Relaxed structures: Y5P4Sb

In Y5P4Sb, one P atom in 12 (site 1 of 2) was replaced by C or Si. All runs used one cell of 30 atoms, in which the atoms and the lattice relaxed.

Y5P4Sb (R-3m), relaxed in HSE06:
{"group": "R-3m", "cell": {"a": 4.049, "c": 50.571}, "sites": [["P", "6c", 0, 0, 0.0965], ["P", "6c", 0, 0, 0.3012], ["Sb", "3b", 0, 0, 0.5], ["Y", "3a", 0, 0, 0], ["Y", "6c", 0, 0, 0.2059], ["Y", "6c", 0, 0, 0.3971]]}

C substituting for P (site 1 of 2) in Y5P4Sb (R-3m), 1 in 12, relaxed in r2SCAN:
30
Lattice="-0.0003 6.9635 0.0003 6.0301 3.4815 0.0006 -2.0112 -1.1612 -16.9301" pbc="T T T"
Y -0.001 2.321 -16.879
Y 4.019 2.32 -16.879
Y 2.008 5.802 -16.882
P -0.019 0.01 -15.259
P 2.009 3.461 -15.259
P 4.036 6.973 -15.259
Y 0.095 4.697 -13.609
Y 3.922 4.697 -13.608
Y 2.008 8.011 -13.608
P -0.001 2.321 -12.036
P 4.019 2.32 -12.036
C 2.009 5.802 -11.984
Y 2.009 3.677 -10.625
Y 0.168 6.865 -10.625
Y 3.849 6.865 -10.625
Sb 2.01 1.239 -8.517
Sb -0.069 4.603 -8.517
Sb 4.087 4.603 -8.517
Y 2.01 5.803 -6.521
Y 0 2.321 -6.45
Y 4.02 2.321 -6.449
P 2.01 3.495 -4.903
P 0.011 6.957 -4.903
P 4.008 6.957 -4.902
Y 2.01 1.161 -3.215
Y 0 4.643 -3.215
Y 4.02 4.642 -3.215
P -0.001 2.322 -1.612
P 2.011 5.803 -1.612
P 4.02 9.284 -1.611

C substituting for P (site 1 of 2) in Y5P4Sb (R-3m), 1 in 12, relaxed in PBEsol:
30
Lattice="0.0001 6.848 0 5.9307 3.4241 -0.0001 -1.9768 -1.1413 -16.7939" pbc="T T T"
Y 0 2.283 -16.752
Y 3.954 2.282 -16.752
Y 1.977 5.707 -16.744
P -0.023 0.014 -15.139
P 1.977 3.397 -15.139
P 3.978 6.862 -15.139
Y 0.087 4.616 -13.523
Y 3.867 4.616 -13.523
Y 1.977 7.889 -13.523
P 0 2.283 -11.954
P 3.954 2.283 -11.954
C 1.977 5.707 -11.902
Y 1.977 3.62 -10.574
Y 0.17 6.75 -10.574
Y 3.784 6.75 -10.574
Sb 1.977 1.244 -8.454
Sb -0.089 4.514 -8.454
Sb 4.043 4.514 -8.454
Y 0 2.283 -6.354
Y 3.954 2.282 -6.354
Y 1.977 5.707 -6.447
P 1.977 3.443 -4.844
P 0.016 6.839 -4.844
P 3.938 6.839 -4.843
Y 1.977 1.143 -3.173
Y -0.001 4.565 -3.173
Y 3.955 4.564 -3.173
P -0.002 2.284 -1.589
P 1.979 5.708 -1.59
P 3.954 9.129 -1.589

C substituting for P (site 1 of 2) in Y5P4Sb (R-3m), 1 in 12, relaxed in HSE06:
30
Lattice="-0.0004 6.9367 0.0003 6.0068 3.468 0.0006 -2.0036 -1.1568 -16.9105" pbc="T T T"
Y -0.002 2.312 -16.859
Y 4.003 2.311 -16.859
Y 2 5.779 -16.861
P -0.02 0.01 -15.243
P 2.001 3.446 -15.243
P 4.021 6.946 -15.243
Y 0.096 4.68 -13.595
Y 3.905 4.68 -13.594
Y 2 7.979 -13.594
P -0.001 2.312 -12.026
P 4.003 2.311 -12.026
C 2.001 5.78 -11.974
Y 2.001 3.669 -10.623
Y 0.172 6.835 -10.623
Y 3.829 6.835 -10.623
Sb 2.002 1.241 -8.509
Sb -0.075 4.581 -8.509
Sb 4.078 4.581 -8.508
Y 2.002 5.781 -6.511
Y 0 2.312 -6.432
Y 4.005 2.312 -6.431
P 2.002 3.483 -4.892
P 0.012 6.929 -4.892
P 3.992 6.929 -4.892
Y 2.002 1.156 -3.207
Y 0 4.625 -3.207
Y 4.005 4.624 -3.207
P -0.001 2.313 -1.609
P 2.003 5.781 -1.608
P 4.004 9.248 -1.608

Si substituting for P (site 1 of 2) in Y5P4Sb (R-3m), 1 in 12, relaxed in r2SCAN:
30
Lattice="-0.0001 7.0408 0.0002 6.0973 3.5203 0.0005 -2.0334 -1.174 -16.9934" pbc="T T T"
Y -2.033 -1.174 -16.991
Y -0.001 2.346 -16.991
Y 2.031 5.867 -16.989
P -0.004 0.001 -15.381
P 2.031 3.516 -15.38
P 4.067 7.042 -15.38
Y 2.031 1.187 -13.755
Y -0.014 4.686 -13.755
Y 4.076 4.686 -13.754
P -0.001 2.346 -12.077
P 4.064 2.346 -12.077
Si 2.031 5.867 -12.074
Y -0.026 0.014 -10.505
Y 2.031 3.491 -10.505
Y 4.088 7.054 -10.504
Sb 0.007 4.698 -8.482
Sb 4.056 4.698 -8.481
Sb 2.032 8.205 -8.481
Y 0 2.347 -6.48
Y 4.065 2.347 -6.479
Y 2.033 5.867 -6.469
P -0.001 0 -4.911
P 2.032 3.519 -4.911
P 4.066 7.041 -4.911
Y 2.032 1.174 -3.24
Y 0 4.694 -3.24
Y 4.065 4.694 -3.24
P -0.002 2.348 -1.647
P 2.034 5.868 -1.646
P 4.065 9.386 -1.646

Si substituting for P (site 1 of 2) in Y5P4Sb (R-3m), 1 in 12, relaxed in PBEsol:
30
Lattice="0.0003 6.9264 0 5.9988 3.4634 0.0001 -1.9997 -1.1546 -16.8138" pbc="T T T"
P -0.001 0 -15.218
P 2 3.463 -15.218
P 3.999 6.926 -15.218
Y 1.999 1.177 -13.633
Y -0.02 4.606 -13.633
Y 4.019 4.606 -13.633
P 0 2.309 -11.964
P 3.999 2.309 -11.964
Si 2 5.772 -11.954
Y -0.037 0.021 -10.414
Y 1.999 3.421 -10.414
Y 4.036 6.948 -10.413
Sb 0.018 4.628 -8.394
Sb 3.982 4.627 -8.394
Sb 2 8.061 -8.394
Y 0 2.309 -6.386
Y 3.999 2.309 -6.386
Y 2.001 5.773 -6.366
P -0.002 0.001 -4.845
P 2 3.461 -4.845
P 4.002 6.928 -4.846
Y 1.999 1.155 -3.193
Y 0.001 4.618 -3.193
Y 3.999 4.618 -3.193
P -0.001 2.31 -1.622
P 2.001 5.773 -1.621
P 4 9.234 -1.622
Y 0 0 -0.003
Y 2 3.463 -0.003
Y 3.999 6.927 -0.003

Si substituting for P (site 1 of 2) in Y5P4Sb (R-3m), 1 in 12, relaxed in HSE06:
30
Lattice="-0.0001 7.0164 0.0002 6.0762 3.5081 0.0005 -2.0264 -1.17 -16.9592" pbc="T T T"
Y -2.026 -1.17 -16.955
Y -0.001 2.338 -16.955
Y 2.024 5.846 -16.954
P -0.005 0.002 -15.352
P 2.024 3.503 -15.351
P 4.053 7.018 -15.351
Y 2.024 1.182 -13.726
Y -0.012 4.671 -13.726
Y 4.061 4.671 -13.726
P -0.001 2.338 -12.056
P 4.05 2.338 -12.056
Si 2.024 5.846 -12.051
Y -0.025 0.014 -10.49
Y 2.024 3.479 -10.489
Y 4.074 7.03 -10.489
Sb 0.008 4.682 -8.465
Sb 4.042 4.682 -8.465
Sb 2.025 8.176 -8.465
Y 0 2.339 -6.463
Y 4.051 2.338 -6.463
Y 2.025 5.847 -6.452
P -0.001 0 -4.898
P 2.025 3.507 -4.898
P 4.052 7.017 -4.899
Y 2.025 1.17 -3.232
Y 0 4.678 -3.232
Y 4.051 4.677 -3.231
P -0.002 2.34 -1.643
P 2.027 5.848 -1.642
P 4.051 9.353 -1.642
